Relaxed structures from a DFT study of interstitial Sc in Si (Fd-3m)

They can include metastable forms and reference structures, such as a clean host or a free molecule. Learned potentials proposed many of the starting structures, and made any amorphous part.

A periodic cell (ScSi256, charge +2, net moment 1 μB), relaxed in DD-r2SCAN (8.5% exact exchange):
257
Lattice="-10.8755 10.8755 10.8755 10.8755 -10.8755 10.8755 10.8755 10.8755 -10.8755" pbc="T T T"
Si 8.149 8.149 -5.431
Si 13.674 8.072 -5.354
Si 10.867 10.868 -5.389
Si 8.072 13.674 -5.354
Si 9.512 4.072 -4.074
Si 6.79 6.79 -4.071
Si 9.498 9.499 -4.059
Si 12.219 6.768 -4.049
Si 6.767 12.22 -4.049
Si 10.876 2.716 -2.718
Si 8.157 5.436 -2.718
Si 13.6 5.421 -2.703
Si 5.436 8.158 -2.718
Si 10.878 8.154 -2.703
Si 2.716 10.877 -2.718
Si 8.153 10.878 -2.703
Si 5.421 13.6 -2.703
Si 9.517 1.359 -1.36
Si 14.949 1.363 -1.362
Si 6.8 4.077 -1.358
Si 12.231 4.07 -1.352
Si 4.077 6.8 -1.358
Si 9.512 6.793 -1.354
Si 1.358 9.517 -1.36
Si 6.793 9.512 -1.354
Si 4.07 12.232 -1.352
Si 1.362 14.949 -1.362
Si 2.782 2.783 -0.064
Si 10.875 0.001 0
Si 8.161 2.72 -0.002
Si 13.592 2.714 0.004
Si 5.448 5.448 -0.005
Si 10.876 5.437 0.002
Si 2.72 8.162 -0.002
Si 8.157 8.158 0.003
Si 0.001 10.876 0
Si 5.436 10.877 0.002
Si 10.874 10.874 0.006
Si 2.714 13.593 0.004
Si 1.438 1.439 1.28
Si 17.659 1.371 1.348
Si 1.37 17.659 1.348
Si 9.519 -1.359 1.359
Si 14.943 -1.36 1.359
Si 6.807 1.359 1.359
Si 12.232 1.358 1.361
Si 4.099 4.099 1.373
Si 9.517 4.079 1.36
Si 14.949 4.081 1.356
Si 1.359 6.807 1.359
Si 6.801 6.801 1.363
Si 12.234 6.797 1.36
Si -1.359 9.519 1.359
Si 4.078 9.517 1.36
Si 9.515 9.515 1.362
Si 1.357 12.232 1.361
Si 6.796 12.234 1.36
Si -1.36 14.944 1.359
Si 4.081 14.949 1.356
Si 10.875 -2.719 2.718
Sc 0.005 0.006 2.713
Si 2.824 -0.015 2.734
Si 8.163 0 2.719
Si 13.588 -0.001 2.72
Si 18.982 -0.008 2.726
Si 5.456 2.726 2.717
Si 10.875 2.719 2.718
Si 16.3 2.72 2.721
Si -0.015 2.825 2.734
Si 8.161 5.44 2.717
Si 13.592 5.438 2.719
Si 2.725 5.456 2.717
Si -0.001 8.163 2.719
Si 5.44 8.161 2.717
Si 10.876 8.157 2.718
Si -2.719 10.876 2.718
Si 2.718 10.876 2.718
Si 8.157 10.876 2.718
Si -0.002 13.588 2.72
Si 5.437 13.592 2.719
Si 2.719 16.3 2.721
Si -0.008 18.983 2.727
Si 9.517 -4.077 4.076
Si 14.947 -4.083 4.082
Si 6.807 -1.36 4.078
Si 12.232 -1.36 4.079
Si 17.653 -1.377 4.096
Si 4.11 1.382 4.102
Si 9.519 1.359 4.077
Si 14.943 1.36 4.078
Si 1.382 4.11 4.102
Si 6.806 4.084 4.082
Si 12.234 4.077 4.075
Si -1.36 6.807 4.078
Si 4.084 6.807 4.082
Si 9.518 6.798 4.077
Si -4.078 9.518 4.076
Si 1.359 9.519 4.077
Si 6.798 9.518 4.077
Si -1.361 12.232 4.079
Si 4.077 12.234 4.075
Si -4.083 14.948 4.082
Si 1.359 14.944 4.078
Si -1.377 17.653 4.096
Si 1.491 -1.446 4.165
Si -1.446 1.491 4.164
Si 8.162 -2.72 5.439
Si 13.591 -2.718 5.436
Si 5.457 -0.001 5.445
Si 10.875 0.001 5.437
Si 16.297 0.003 5.44
Si 2.726 2.726 5.445
Si 8.16 2.716 5.435
Si 13.589 2.72 5.439
Si 5.438 5.439 5.435
Si 10.874 5.434 5.432
Si -0.002 5.457 5.445
Si -2.72 8.162 5.439
Si 2.715 8.16 5.435
Si 8.155 8.155 5.432
Si 0 10.876 5.437
Si 5.434 10.875 5.432
Si -2.718 13.591 5.436
Si 2.72 13.589 5.439
Si 0.002 16.297 5.44
Si 6.801 -4.078 6.796
Si 12.231 -4.075 6.793
Si 9.517 -1.357 6.796
Si 14.947 -1.363 6.801
Si 4.104 -1.345 6.823
Si 1.37 1.371 6.811
Si 6.807 1.362 6.805
Si 12.234 1.358 6.797
Si -1.345 4.105 6.823
Si 4.084 4.085 6.804
Si 9.52 4.072 6.791
Si 14.949 4.077 6.796
Si -4.078 6.801 6.796
Si 1.362 6.808 6.805
Si 6.798 6.798 6.793
Si 12.238 6.789 6.786
Si -1.357 9.518 6.796
Si 4.072 9.521 6.791
Si 9.515 9.516 6.787
Si -4.075 12.231 6.793
Si 1.358 12.234 6.798
Si 6.789 12.238 6.787
Si 4.077 14.95 6.796
Si 13.599 -5.427 8.146
Si 8.15 5.423 8.142
Si 10.874 8.149 8.137
Si 5.423 8.151 8.142
Si 8.149 10.874 8.137
Si -5.428 13.599 8.146
Si 8.159 -5.437 8.156
Si 5.452 -2.725 8.171
Si 10.876 -2.714 8.154
Si 2.719 -0.003 8.17
Si 8.162 -0.001 8.16
Si -0.003 2.72 8.17
Si 5.439 2.717 8.157
Si 10.875 2.717 8.156
Si 2.716 5.439 8.157
Si 13.592 5.437 8.155
Si -2.725 5.452 8.171
Si -5.437 8.159 8.156
Si -0.001 8.162 8.16
Si -2.715 10.877 8.154
Si 2.717 10.875 8.156
Si 5.437 13.592 8.155
Si 6.79 -6.791 9.509
Si 12.22 -6.776 9.495
Si 4.077 -4.078 9.52
Si 9.512 -4.069 9.51
Si 1.359 -1.36 9.526
Si 6.803 -1.355 9.522
Si -1.36 1.36 9.526
Si 4.081 1.363 9.52
Si 9.519 1.359 9.517
Si -4.078 4.077 9.52
Si 1.362 4.081 9.521
Si 6.798 4.074 9.517
Si -6.791 6.79 9.509
Si -1.355 6.803 9.522
Si 4.074 6.798 9.517
Si 9.53 6.771 9.489
Si -4.069 9.513 9.51
Si 1.358 9.519 9.517
Si 6.771 9.531 9.489
Si -6.777 12.221 9.495
Si 8.072 8.072 10.796
Si 10.86 10.86 10.769
Si 8.149 -8.15 10.868
Si 5.437 -5.437 10.878
Si 10.877 -5.419 10.868
Si 2.72 -2.72 10.881
Si 8.159 -2.715 10.878
Si 5.437 -0.001 10.877
Si -2.721 2.72 10.881
Si 2.714 2.714 10.877
Si 8.155 2.713 10.874
Si -5.437 5.437 10.878
Si -0.001 5.438 10.877
Si 5.421 5.422 10.869
Si 10.872 5.424 10.874
Si -8.15 8.149 10.868
Si -2.716 8.159 10.878
Si 2.713 8.155 10.874
Si -5.42 10.878 10.869
Si 5.424 10.873 10.874
Si 9.429 9.43 12.103
Si 9.492 -6.765 12.212
Si 6.789 -4.068 12.232
Si 4.077 -1.356 12.236
Si 1.357 1.358 12.237
Si 6.796 1.358 12.236
Si -1.357 4.077 12.236
Si 4.07 4.07 12.238
Si -4.068 6.789 12.232
Si 1.358 6.797 12.236
Si -6.766 9.492 12.212
Si 6.767 6.768 12.25
Si 8.149 -5.418 13.596
Si 5.434 -2.713 13.595
Si 2.718 0.001 13.594
Si 0.001 2.719 13.594
Si 5.436 2.716 13.593
Si -2.714 5.434 13.595
Si 2.716 5.437 13.593
Si 8.153 5.422 13.591
Si -5.419 8.149 13.596
Si 5.422 8.154 13.591
Si 6.771 -6.771 14.939
Si 4.072 -4.072 14.949
Si -4.072 4.072 14.949
Si -6.771 6.771 14.939
Si 1.359 -1.359 14.95
Si -1.359 1.359 14.95
Si 4.078 1.359 14.952
Si 1.358 4.079 14.952
Si 5.423 -5.424 16.319
Si 2.715 -2.717 16.31
Si -0.001 0 16.307
Si 5.44 0.001 16.309
Si -2.717 2.716 16.31
Si 2.72 2.72 16.308
Si -5.424 5.423 16.319
Si 0.001 5.44 16.309
Si 5.436 5.436 16.312
Si 4.084 -1.363 17.663
Si 1.359 1.359 17.662
Si -1.363 4.084 17.663
Si 4.077 4.077 17.67
Si 2.725 0.002 19.014
Si 0.002 2.726 19.014
Si 1.382 -1.384 20.359
Si -1.384 1.382 20.359

A periodic cell (ScSi256, charge +1, net moment 2 μB), relaxed in DD-r2SCAN (8.5% exact exchange):
257
Lattice="-10.8755 10.8755 10.8755 10.8755 -10.8755 10.8755 10.8755 10.8755 -10.8755" pbc="T T T"
Si 9.506 6.786 -6.784
Si 8.15 8.153 -5.434
Si 9.513 4.074 -4.074
Si 6.792 6.794 -4.075
Si 9.506 9.503 -4.067
Si 6.775 12.221 -4.057
Si 12.222 6.768 -4.049
Si 10.874 2.716 -2.717
Si 8.156 5.437 -2.718
Si 13.598 5.421 -2.702
Si 5.436 8.158 -2.718
Si 10.875 8.154 -2.707
Si 8.156 10.874 -2.709
Si 5.426 13.598 -2.709
Si 9.515 1.358 -1.359
Si 6.798 4.078 -1.359
Si 12.23 4.07 -1.35
Si 4.076 6.8 -1.358
Si 9.513 6.793 -1.355
Si 1.356 9.517 -1.358
Si 6.794 9.513 -1.356
Si 4.072 12.232 -1.354
Si 1.362 14.95 -1.361
Si 2.783 2.779 -0.06
Si 5.447 -0.001 0
Si 10.874 0.001 0.001
Si 8.158 2.719 0
Si 13.591 2.715 0.005
Si 5.447 5.449 -0.003
Si 10.874 5.436 0.003
Si 2.718 8.16 0
Si 8.159 8.158 0.002
Si -0.001 10.876 0.001
Si 5.437 10.876 0.001
Si 2.717 13.593 0.003
Si 0 16.304 0
Si 17.646 1.379 1.34
Si 1.413 1.457 1.262
Si 9.517 -1.358 1.36
Si 14.947 -1.359 1.359
Si 6.802 1.359 1.36
Si 12.232 1.357 1.362
Si 4.099 4.1 1.374
Si 9.515 4.078 1.361
Si 14.944 4.085 1.357
Si 1.358 6.803 1.359
Si 6.802 6.803 1.362
Si 12.231 6.799 1.36
Si -1.358 9.519 1.362
Si 4.077 9.517 1.36
Si 9.515 9.517 1.361
Si 1.358 12.234 1.36
Si 6.797 12.233 1.359
Si -1.36 14.949 1.36
Si 4.082 14.949 1.357
Si 1.372 17.662 1.351
Si 10.875 -2.718 2.718
Sc -0.001 0.001 2.718
Si 2.762 -0.02 2.739
Si 8.159 0 2.719
Si 13.589 -0.001 2.72
Si 18.931 -0.001 2.721
Si 5.447 2.719 2.72
Si 10.874 2.718 2.718
Si 16.298 2.726 2.717
Si 0.001 2.819 2.721
Si 8.157 5.438 2.719
Si 13.588 5.441 2.718
Si 2.725 5.454 2.72
Si 0.001 8.161 2.72
Si 5.44 8.162 2.718
Si 10.873 8.158 2.719
Si -2.719 10.876 2.718
Si 2.717 10.876 2.718
Si 8.157 10.876 2.718
Si -0.001 13.591 2.719
Si 5.439 13.592 2.718
Si -2.72 16.304 2.72
Si 2.721 16.302 2.719
Si 0.019 18.989 2.739
Si 9.515 -4.076 4.075
Si 6.802 -1.359 4.078
Si 12.232 -1.36 4.079
Si 17.643 -1.378 4.097
Si 4.088 1.369 4.091
Si 9.517 1.36 4.078
Si 14.947 1.36 4.078
Si -1.458 1.457 4.132
Si 1.377 4.107 4.097
Si 6.8 4.081 4.082
Si 12.233 4.077 4.075
Si -1.36 6.803 4.078
Si 4.085 6.807 4.081
Si 9.516 6.798 4.077
Si -4.078 9.517 4.075
Si 1.359 9.519 4.079
Si 6.798 9.519 4.077
Si -1.36 12.234 4.078
Si 4.076 12.235 4.075
Si 1.359 14.949 4.078
Si -4.081 14.95 4.082
Si 1.471 -1.472 4.191
Si 10.874 -5.434 5.432
Si 16.311 -5.438 5.437
Si 8.159 -2.719 5.438
Si 13.59 -2.718 5.437
Si 5.449 0 5.441
Si 10.875 0.001 5.437
Si 16.296 -0.001 5.444
Si 2.722 2.725 5.441
Si 8.158 2.716 5.436
Si 13.59 2.72 5.438
Si 5.438 5.439 5.437
Si 10.874 5.435 5.433
Si 0 5.454 5.444
Si -2.72 8.16 5.438
Si 2.718 8.16 5.437
Si 8.155 8.157 5.435
Si -0.002 10.876 5.437
Si 5.434 10.876 5.432
Si -2.717 13.593 5.437
Si 2.718 13.592 5.438
Si -0.001 16.302 5.441
Si 2.803 -2.804 5.523
Si 0.019 -0.02 5.481
Si -2.78 2.779 5.503
Si 6.8 -4.077 6.797
Si 12.23 -4.074 6.793
Si 9.515 -1.356 6.795
Si 14.944 -1.362 6.804
Si 4.106 -1.347 6.826
Si 1.372 1.369 6.808
Si 6.801 1.362 6.802
Si 12.233 1.359 6.797
Si -1.346 4.1 6.818
Si 4.081 4.083 6.801
Si 9.518 4.073 6.792
Si 14.951 4.078 6.796
Si -4.078 6.8 6.796
Si 1.361 6.807 6.804
Si 6.797 6.799 6.795
Si 12.237 6.79 6.788
Si -1.36 9.517 6.797
Si 4.074 9.521 6.794
Si 9.515 9.517 6.791
Si -4.074 12.232 6.792
Si 1.355 12.235 6.795
Si 6.79 12.237 6.788
Si 4.077 14.95 6.797
Si 13.596 -5.429 8.148
Si 8.153 5.428 8.146
Si 5.428 8.154 8.148
Si 10.876 8.15 8.14
Si 8.149 10.877 8.142
Si -5.428 13.598 8.146
Si 8.158 -5.436 8.155
Si 5.454 -2.723 8.173
Si 10.874 -2.713 8.153
Si 2.721 0 8.168
Si 8.159 0.001 8.159
Si 13.589 0.001 8.16
Si 0 2.719 8.166
Si 5.438 2.719 8.158
Si 10.875 2.718 8.156
Si -2.723 5.449 8.167
Si 2.717 5.439 8.157
Si 13.593 5.437 8.155
Si -5.438 8.158 8.155
Si -0.001 8.162 8.16
Si -2.719 10.876 8.156
Si 2.713 10.876 8.153
Si 5.435 13.593 8.155
Si 6.791 -6.791 9.51
Si 12.222 -6.779 9.498
Si 4.077 -4.077 9.52
Si 9.513 -4.069 9.51
Si 1.359 -1.359 9.521
Si 6.805 -1.355 9.525
Si -1.36 1.359 9.522
Si 4.082 1.362 9.521
Si 9.517 1.36 9.517
Si -4.078 4.078 9.518
Si 1.362 4.081 9.52
Si 6.797 4.076 9.517
Si -6.794 6.794 9.512
Si -1.357 6.803 9.521
Si 4.075 6.799 9.517
Si 9.53 6.776 9.495
Si -4.075 9.513 9.514
Si 1.358 9.519 9.518
Si 6.778 9.529 9.498
Si -6.777 12.221 9.495
Si 4.068 12.237 9.51
Si 8.096 8.092 10.815
Si 8.148 -8.148 10.868
Si 5.435 -5.436 10.878
Si 10.873 -5.423 10.869
Si 2.718 -2.719 10.879
Si 8.16 -2.716 10.88
Si -0.001 0 10.879
Si 5.439 0.001 10.879
Si -2.72 2.719 10.878
Si 2.717 2.716 10.877
Si 8.156 2.717 10.875
Si -5.438 5.437 10.876
Si -0.001 5.438 10.877
Si 5.426 5.428 10.873
Si -8.154 8.153 10.87
Si -2.718 8.158 10.878
Si 2.715 8.157 10.875
Si 5.422 10.877 10.869
Si 9.418 9.462 12.138
Si 9.496 -6.771 12.216
Si 6.79 -4.069 12.233
Si 4.076 -1.356 12.235
Si 1.358 1.359 12.236
Si 6.797 1.36 12.237
Si -1.359 4.078 12.235
Si 4.072 4.073 12.238
Si -4.074 6.793 12.233
Si 1.358 6.797 12.236
Si 6.775 6.776 12.25
Si -6.787 9.503 12.226
Si 8.149 -5.423 13.593
Si 5.434 -2.713 13.594
Si 2.717 0.001 13.594
Si -0.001 2.718 13.594
Si 5.437 2.718 13.595
Si -2.717 5.436 13.594
Si 2.713 5.434 13.594
Si -5.427 8.154 13.594
Si 5.421 8.15 13.596
Si 6.778 -6.779 14.941
Si 4.074 -4.074 14.949
Si -6.769 6.768 14.942
Si 1.359 -1.36 14.952
Si -1.358 1.357 14.952
Si 4.077 1.359 14.953
Si -4.07 4.069 14.95
Si 1.356 4.077 14.953
Si 4.068 6.79 14.957
Si 5.428 -5.429 16.316
Si 2.718 -2.718 16.31
Si 0.001 -0.001 16.309
Si 5.44 0.001 16.308
Si -2.715 2.714 16.311
Si 2.718 2.719 16.31
Si -5.422 5.421 16.318
Si 4.084 -1.362 17.663
Si 1.358 1.36 17.667
Si -1.362 4.085 17.664
Si 4.076 4.078 17.67
Si 2.725 -0.001 19.016
Si -0.002 2.726 19.017
Si 1.377 -1.378 20.363
Si -1.38 1.379 20.365
Si 0.001 -0.001 21.651

A periodic cell (ScSi256, net moment 3 μB), relaxed in DD-r2SCAN (8.5% exact exchange):
257
Lattice="-10.8755 10.8755 10.8755 10.8755 -10.8755 10.8755 10.8755 10.8755 -10.8755" pbc="T T T"
Si 12.234 9.448 -6.797
Si 9.447 12.235 -6.797
Si 8.137 8.138 -5.451
Si 13.605 8.142 -5.426
Si 10.791 10.792 -5.354
Si 8.141 13.606 -5.425
Si 9.516 4.078 -4.079
Si 6.787 6.788 -4.077
Si 12.238 6.787 -4.075
Si 6.786 12.239 -4.075
Si 9.457 9.458 -4.02
Si 10.877 2.719 -2.72
Si 8.157 5.436 -2.72
Si 13.595 5.431 -2.714
Si 10.888 8.138 -2.7
Si 5.435 8.158 -2.72
Si 8.137 10.889 -2.7
Si 5.43 13.597 -2.714
Si 9.518 1.361 -1.362
Si 6.797 4.079 -1.36
Si 12.235 4.075 -1.356
Si 17.663 4.079 -1.368
Si 4.078 6.798 -1.361
Si 9.514 6.788 -1.35
Si 1.36 9.52 -1.362
Si 6.787 9.515 -1.35
Si 4.074 12.236 -1.356
Si 4.078 17.664 -1.368
Si 10.874 0.002 0.002
Si 2.73 2.731 -0.014
Si 8.162 2.721 -0.005
Si 13.593 2.716 0.002
Si 19.013 2.705 -0.018
Si 5.439 5.44 -0.002
Si 10.878 5.433 0.005
Si 16.311 5.436 0.002
Si 2.72 8.163 -0.005
Si 8.157 8.158 0.002
Si 13.595 8.152 0.006
Si 0.001 10.875 0.002
Si 5.432 10.879 0.005
Si 2.715 13.595 0.002
Si 8.15 13.597 0.006
Si 5.435 16.312 0.002
Si 2.704 19.014 -0.018
Si 1.358 1.359 1.292
Si 9.515 -1.358 1.361
Si 14.95 -1.358 1.361
Si 6.806 1.364 1.356
Si 12.234 1.359 1.361
Si 17.662 1.355 1.356
Si 4.081 4.082 1.356
Si 9.517 4.077 1.361
Si 14.952 4.077 1.361
Si 1.363 6.807 1.356
Si 6.797 6.798 1.359
Si 12.235 6.794 1.363
Si -1.359 9.516 1.361
Si 4.076 9.518 1.361
Si 9.516 9.517 1.36
Si 1.358 12.235 1.361
Si 6.793 12.236 1.363
Si -1.359 14.951 1.361
Si 4.076 14.953 1.361
Si 1.354 17.663 1.356
Si 2.801 -0.084 2.636
Si -0.085 2.802 2.636
Si 10.874 -2.717 2.722
Si 8.157 0.001 2.72
Si 13.592 0.001 2.72
Si 19.017 -0.012 2.707
Si 5.451 2.731 2.707
Si 10.875 2.718 2.72
Si 16.311 2.718 2.72
Si 8.162 5.443 2.717
Si 13.593 5.436 2.722
Si 2.73 5.452 2.707
Si 0 8.158 2.72
Si 5.442 8.163 2.717
Si 10.877 8.158 2.719
Si -2.718 10.875 2.722
Si 2.717 10.876 2.72
Si 8.157 10.878 2.719
Si 0 13.593 2.72
Si 5.435 13.595 2.722
Si 2.717 16.312 2.72
Si -0.013 19.018 2.707
Si 9.518 -4.081 4.08
Si 6.806 -1.363 4.083
Si 12.234 -1.358 4.079
Si 17.662 -1.363 4.074
Sc 1.358 1.359 4.079
Si 4.144 1.359 4.079
Si 9.517 1.359 4.079
Si 14.951 1.359 4.079
Si 1.358 4.146 4.079
Si 6.806 4.082 4.074
Si 12.234 4.077 4.079
Si 17.662 4.081 4.083
Si -1.364 6.807 4.083
Si 4.08 6.807 4.074
Si 9.518 6.8 4.077
Si -4.082 9.519 4.08
Si 1.358 9.518 4.079
Si 6.799 9.52 4.077
Si -1.359 12.235 4.079
Si 4.075 12.235 4.079
Si 1.358 14.952 4.079
Si -1.364 17.663 4.074
Si 4.08 17.663 4.083
Si 10.877 -5.44 5.438
Si 8.162 -2.724 5.44
Si 13.594 -2.717 5.436
Si 5.451 -0.012 5.45
Si 10.875 0.001 5.437
Si 16.311 0.001 5.437
Si 8.157 2.718 5.437
Si 13.592 2.718 5.437
Si 10.874 5.436 5.436
Si 16.306 5.443 5.44
Si 5.455 5.456 5.424
Si -2.725 8.163 5.44
Si 2.717 8.158 5.437
Si 8.16 8.161 5.435
Si 0 10.876 5.437
Si 5.435 10.875 5.436
Si -2.718 13.595 5.436
Si 2.717 13.593 5.437
Si 0 16.312 5.437
Si 5.442 16.307 5.44
Si 2.801 2.802 5.522
Si -0.013 5.452 5.45
Si 9.516 -6.799 6.797
Si 6.797 -4.08 6.798
Si 12.235 -4.076 6.794
Si 4.081 -1.363 6.801
Si 9.517 -1.358 6.796
Si 14.952 -1.358 6.796
Si 6.806 1.355 6.801
Si 12.234 1.359 6.796
Si -1.365 4.082 6.802
Si 9.515 4.077 6.796
Si 14.95 4.077 6.796
Si -4.081 6.798 6.798
Si 1.354 6.807 6.801
Si 6.805 6.806 6.798
Si 12.232 6.794 6.794
Si -1.359 9.518 6.796
Si 4.076 9.516 6.796
Si 9.516 9.517 6.795
Si -4.077 12.236 6.794
Si 1.358 12.235 6.796
Si 6.793 12.233 6.794
Si 4.076 14.952 6.796
Si 1.358 1.359 6.865
Si 4.135 4.136 6.855
Si 8.157 -5.439 8.155
Si 13.595 -5.433 8.151
Si 5.439 -2.721 8.159
Si 10.878 -2.714 8.152
Si 2.73 -0.012 8.171
Si 8.162 -0.002 8.162
Si 13.594 0.002 8.155
Si -0.013 2.731 8.171
Si 5.455 2.705 8.175
Si 10.874 2.716 8.155
Si -2.722 5.44 8.159
Si 8.157 5.436 8.156
Si 13.59 5.433 8.152
Si 2.704 5.456 8.175
Si -5.44 8.158 8.156
Si -0.003 8.163 8.162
Si 5.435 8.158 8.156
Si 10.872 8.152 8.151
Si -2.715 10.879 8.152
Si 2.715 10.875 8.155
Si 8.15 10.873 8.151
Si -5.434 13.597 8.151
Si 5.432 13.591 8.152
Si 12.238 -6.794 9.507
Si 4.078 -4.08 9.518
Si 9.514 -4.07 9.508
Si 1.363 -1.363 9.526
Si 6.797 -1.36 9.518
Si -1.364 1.364 9.526
Si 4.08 1.355 9.526
Si 9.518 1.358 9.519
Si -4.081 4.079 9.518
Si 1.354 4.082 9.526
Si 6.805 4.079 9.525
Si 12.232 4.075 9.514
Si -1.361 6.799 9.518
Si 4.078 6.806 9.525
Si 9.514 6.796 9.515
Si -4.071 9.515 9.508
Si 1.357 9.52 9.519
Si 6.795 9.515 9.515
Si 12.229 9.513 9.507
Si -6.795 12.239 9.507
Si 4.074 12.233 9.514
Si 9.512 12.23 9.507
Si 10.888 -5.42 10.858
Si 8.157 -2.718 10.877
Si 0 0.001 10.877
Si 5.442 -0.002 10.882
Si 2.717 2.718 10.877
Si 8.16 2.715 10.881
Si -0.003 5.443 10.882
Si 5.435 5.436 10.877
Si 10.872 5.431 10.871
Si -2.719 8.158 10.877
Si 2.714 8.161 10.881
Si 8.153 8.154 10.874
Si -5.421 10.889 10.858
Si 5.43 10.873 10.871
Si 10.862 10.863 10.862
Si 9.457 -6.74 12.177
Si 6.787 -4.07 12.235
Si 4.076 -1.358 12.238
Si 1.358 1.359 12.237
Si 6.799 1.358 12.239
Si -1.359 4.077 12.238
Si 4.076 4.077 12.236
Si -4.071 6.788 12.235
Si 1.357 6.8 12.239
Si 6.795 6.796 12.235
Si -6.74 9.458 12.177
Si 9.511 9.512 12.231
Si 8.137 -5.42 13.608
Si 5.432 -2.714 13.598
Si 2.717 0.001 13.596
Si 0 2.718 13.596
Si 5.435 2.716 13.594
Si -2.715 5.433 13.598
Si 2.715 5.436 13.594
Si 8.151 5.431 13.592
Si -5.421 8.138 13.608
Si 5.43 8.151 13.593
Si 4.074 -4.076 14.956
Si 1.358 -1.358 14.954
Si -1.359 1.359 14.954
Si 4.075 1.359 14.954
Si -4.077 4.075 14.956
Si 1.358 4.077 14.954
Si 6.793 4.075 14.953
Si 4.074 6.794 14.953
Si 2.715 -2.717 16.314
Si 0 0.001 16.313
Si 5.435 0.002 16.314
Si -2.718 2.716 16.314
Si 2.717 2.718 16.313
Si 5.432 5.433 16.31
Si 4.076 -1.358 17.673
Si 1.358 1.359 17.671
Si 4.076 4.077 17.671
Si 2.717 0.001 19.031
Si 0 2.718 19.031
